Relaxed point defects in WTeS (Pnnm)

Each is one defect in a periodic cell, named by the atoms that it adds and removes. Nearby atoms may have rearranged, and its site needn't be the most stable one. Unless it was free, the lattice is the bulk crystal's, which may come from another functional.

One W vacancy (S48Te48W47, charge -3, atomic moments summing to 0.7 μB), relaxed in r2SCAN+rVV10:
143
Lattice="0 -11.4421 -10.0403 0 11.4421 -10.0403 13.6594 0 -10.0403" pbc="T T T"
S 11.691 1.574 -26.773
S 8.802 -1.283 -25.103
Te 12.184 -1.292 -25.104
W 10.238 0.624 -25.1
Te 12.191 4.426 -25.102
S 11.689 -4.142 -23.43
W 10.244 -2.239 -23.427
Te 8.287 1.567 -23.426
S 11.681 1.575 -23.424
W 10.245 3.479 -23.43
Te 12.203 -7.016 -21.752
W 10.248 -5.101 -21.754
S 8.795 -1.284 -21.754
Te 12.18 -1.286 -21.755
W 3.438 -0.636 -21.783
W 10.231 0.624 -21.75
S 8.799 4.434 -21.758
Te 12.181 4.429 -21.752
S 4.743 1.318 -21.748
W 10.233 6.342 -21.749
W 10.258 -7.96 -20.081
Te 8.305 -4.156 -20.081
S 11.692 -4.141 -20.082
W 10.244 -2.239 -20.081
S 2.005 -1.555 -20.08
Te 5.366 -1.53 -20.077
Te 8.277 1.572 -20.08
S 11.68 1.578 -20.081
W 10.236 3.479 -20.081
Te 5.521 4.354 -20.08
S 11.685 7.299 -20.081
S 8.809 -7.006 -18.41
Te 12.205 -7.015 -18.411
W 10.25 -5.101 -18.408
S 4.848 -4.427 -18.393
S 8.796 -1.285 -18.407
Te 12.182 -1.288 -18.409
W 3.434 -0.643 -18.374
W 10.232 0.623 -18.411
Te 1.432 1.272 -18.414
S 4.737 1.309 -18.393
S 8.798 4.434 -18.404
Te 12.179 4.43 -18.41
W 10.232 6.342 -18.413
Te 12.196 10.152 -18.409
S 2.018 4.147 -16.801
Te 5.324 4.128 -16.789
Te 8.303 -9.871 -16.736
W 10.253 -7.962 -16.737
Te 5.342 -7.275 -16.714
Te 8.306 -4.156 -16.735
S 11.691 -4.142 -16.733
W 3.411 -3.481 -16.703
W 10.246 -2.239 -16.734
S 1.963 -1.576 -16.719
Te 5.353 -1.574 -16.705
Te 8.288 1.566 -16.735
S 11.682 1.575 -16.737
W 3.408 2.179 -16.705
W 10.243 3.478 -16.733
Te 8.299 7.288 -16.734
S 11.682 7.298 -16.74
W 10.245 9.204 -16.74
S 8.804 -7.006 -15.065
W 10.245 -5.099 -15.061
S 8.802 -1.284 -15.059
Te 12.185 -1.291 -15.056
W 10.238 0.624 -15.061
Te 1.436 1.3 -15.07
S 8.802 4.436 -15.058
Te 12.189 4.426 -15.062
W 3.414 5.109 -15.081
W 10.243 6.342 -15.06
S 4.859 7.009 -15.083
W 3.417 -6.335 -15.035
Te 1.472 -4.424 -15.038
S 4.857 -4.43 -15.032
W 3.401 -0.601 -15.046
S 4.855 1.291 -15.027
W 3.417 -9.234 -13.395
Te 8.3 -4.154 -13.388
S 11.684 -4.144 -13.381
W 3.405 -3.438 -13.378
W 10.245 -2.238 -13.382
S 1.952 -1.549 -13.379
Te 5.343 -1.531 -13.377
Te 8.303 1.571 -13.385
S 11.689 1.574 -13.388
W 3.395 2.252 -13.377
W 10.252 3.48 -13.385
S 1.965 4.164 -13.401
Te 5.344 4.17 -13.408
Te 8.303 7.286 -13.387
W 3.413 7.963 -13.413
Te 5.361 9.869 -13.408
S 2.007 -7.292 -13.327
Te 5.342 -7.304 -13.341
Te 1.456 -10.162 -11.668
W 3.458 -6.248 -11.694
Te 1.482 -4.389 -11.696
S 4.881 -4.354 -11.719
S 8.799 -1.283 -11.711
Te 12.196 -1.288 -11.713
W 3.401 -0.587 -11.708
W 10.245 0.621 -11.717
Te 1.457 1.319 -11.71
S 4.846 1.314 -11.709
S 8.808 4.436 -11.712
W 3.412 5.111 -11.721
Te 1.483 7.034 -11.714
S 4.853 7.018 -11.725
S 2.209 -7.324 -10.038
Te 8.283 -4.151 -10.041
W 3.427 -3.427 -10.031
W 10.246 -2.24 -10.041
S 1.959 -1.544 -10.037
Te 5.351 -1.512 -10.037
Te 8.309 1.57 -10.039
S 11.693 1.572 -10.04
W 3.399 2.26 -10.035
S 1.964 4.169 -10.04
Te 5.342 4.174 -10.04
W 3.424 7.976 -10.039
W 3.458 -6.228 -8.407
Te 1.471 -4.377 -8.374
S 4.89 -4.347 -8.352
S 8.799 -1.283 -8.37
W 3.401 -0.585 -8.367
W 10.246 0.62 -8.363
Te 1.455 1.319 -8.358
S 4.849 1.312 -8.365
W 3.41 5.111 -8.359
Te 1.479 7.034 -8.364
W 3.406 -3.441 -6.694
S 1.957 -1.546 -6.69
Te 5.341 -1.531 -6.694
W 3.398 2.25 -6.697
S 1.967 4.162 -6.676
Te 1.47 -4.423 -5.036
W 3.405 -0.604 -5.018
Te 1.449 1.302 -4.987
S 4.852 1.296 -5.038
S 1.964 -1.577 -3.353

One S vacancy (S47Te48W48, charge -2), relaxed in r2SCAN+rVV10:
143
Lattice="0 -11.4421 -10.0403 0 11.4421 -10.0403 13.6594 0 -10.0403" pbc="T T T"
S 11.685 1.574 -26.773
S 8.8 -1.285 -25.099
Te 12.186 -1.293 -25.1
W 10.24 0.621 -25.098
Te 12.191 4.423 -25.108
S 11.687 -4.147 -23.427
W 10.246 -2.242 -23.426
Te 8.303 1.567 -23.423
S 11.69 1.576 -23.426
W 10.249 3.482 -23.43
Te 12.187 -7.023 -21.75
W 10.243 -5.103 -21.753
S 8.797 -1.286 -21.754
Te 12.19 -1.3 -21.754
W 10.246 0.614 -21.753
S 8.806 4.437 -21.755
Te 12.188 4.428 -21.754
W 10.243 6.343 -21.754
W 3.404 -0.601 -21.747
S 4.857 1.302 -21.712
W 10.238 -7.965 -20.082
Te 8.301 -4.154 -20.084
S 11.691 -4.147 -20.084
W 10.248 -2.244 -20.084
S 1.956 -1.555 -20.08
Te 5.332 -1.558 -20.087
Te 8.308 1.563 -20.082
S 11.693 1.577 -20.081
W 10.25 3.481 -20.08
Te 5.463 4.133 -20.113
S 11.691 7.299 -20.082
W 3.494 2.299 -19.974
S 8.797 -7.006 -18.407
Te 12.185 -7.025 -18.413
W 10.245 -5.104 -18.412
S 4.833 -4.428 -18.408
S 8.805 -1.285 -18.408
Te 12.193 -1.296 -18.41
W 3.405 -0.598 -18.404
W 10.247 0.622 -18.406
S 4.909 1.267 -18.398
Te 1.474 1.384 -18.419
S 8.806 4.435 -18.406
Te 12.191 4.429 -18.407
W 10.244 6.344 -18.409
Te 12.186 10.154 -18.407
W 3.433 2.22 -16.751
S 2.003 4.136 -16.812
Te 5.33 4.183 -16.775
Te 8.296 -9.877 -16.73
W 10.244 -7.966 -16.735
Te 5.345 -7.282 -16.731
Te 8.308 -4.156 -16.736
S 11.693 -4.148 -16.739
W 3.391 -3.467 -16.728
W 10.251 -2.242 -16.736
S 1.953 -1.555 -16.733
Te 5.334 -1.562 -16.736
Te 8.304 1.568 -16.734
S 11.697 1.575 -16.735
W 10.25 3.476 -16.733
Te 8.302 7.286 -16.734
S 11.689 7.298 -16.734
W 10.245 9.202 -16.733
S 8.802 -7.006 -15.062
W 3.418 -6.321 -15.065
W 10.248 -5.103 -15.064
S 4.852 -4.425 -15.063
S 8.806 -1.283 -15.064
Te 12.19 -1.292 -15.063
W 3.404 -0.616 -15.056
W 10.247 0.623 -15.064
Te 1.479 1.308 -15.075
S 4.86 1.285 -15.053
S 8.802 4.436 -15.062
Te 12.19 4.425 -15.059
W 3.398 5.095 -15.069
W 10.245 6.34 -15.061
S 4.828 7.001 -15.078
Te 1.465 -4.421 -15.041
W 3.434 -9.19 -13.364
Te 5.361 -7.258 -13.375
Te 8.304 -4.152 -13.394
S 11.689 -4.144 -13.388
W 3.413 -3.49 -13.371
W 10.249 -2.237 -13.388
S 1.967 -1.585 -13.374
Te 5.344 -1.563 -13.389
Te 8.298 1.569 -13.389
S 11.687 1.575 -13.385
W 3.407 2.24 -13.384
W 10.246 3.479 -13.387
S 1.953 4.138 -13.398
Te 5.345 4.159 -13.401
Te 8.301 7.287 -13.388
W 3.384 7.97 -13.402
Te 5.33 9.882 -13.385
S 2.047 -7.253 -13.307
Te 1.47 -4.487 -11.669
S 4.919 -4.422 -11.735
S 8.802 -1.285 -11.715
Te 12.187 -1.286 -11.712
W 3.413 -0.621 -11.707
W 10.238 0.622 -11.713
Te 1.47 1.289 -11.71
S 4.852 1.287 -11.709
S 8.798 4.436 -11.716
W 3.398 5.1 -11.724
Te 1.459 7.021 -11.722
S 4.828 7.014 -11.725
Te 1.524 -10.028 -11.631
W 3.496 -6.266 -11.611
W 3.439 -3.495 -10.08
Te 8.302 -4.153 -10.041
W 10.247 -2.24 -10.04
S 1.973 -1.6 -10.042
Te 5.357 -1.566 -10.039
Te 8.294 1.564 -10.043
S 11.682 1.575 -10.039
W 3.404 2.243 -10.038
S 1.956 4.146 -10.043
Te 5.336 4.165 -10.047
W 3.39 7.971 -10.042
W 3.422 -6.447 -8.544
Te 1.484 -4.527 -8.444
S 4.831 -4.503 -8.385
S 8.799 -1.287 -8.366
W 3.408 -0.626 -8.37
W 10.237 0.622 -8.366
Te 1.469 1.293 -8.359
S 4.847 1.285 -8.363
W 3.4 5.1 -8.367
Te 1.459 7.021 -8.364
W 3.399 -3.494 -6.72
S 1.951 -1.589 -6.713
Te 5.338 -1.58 -6.697
W 3.405 2.244 -6.685
S 1.962 4.148 -6.68
Te 1.457 -4.433 -5.059
W 3.397 -0.619 -5.03
Te 1.48 1.317 -4.988
S 4.852 1.283 -5.014
S 1.95 -1.551 -3.346
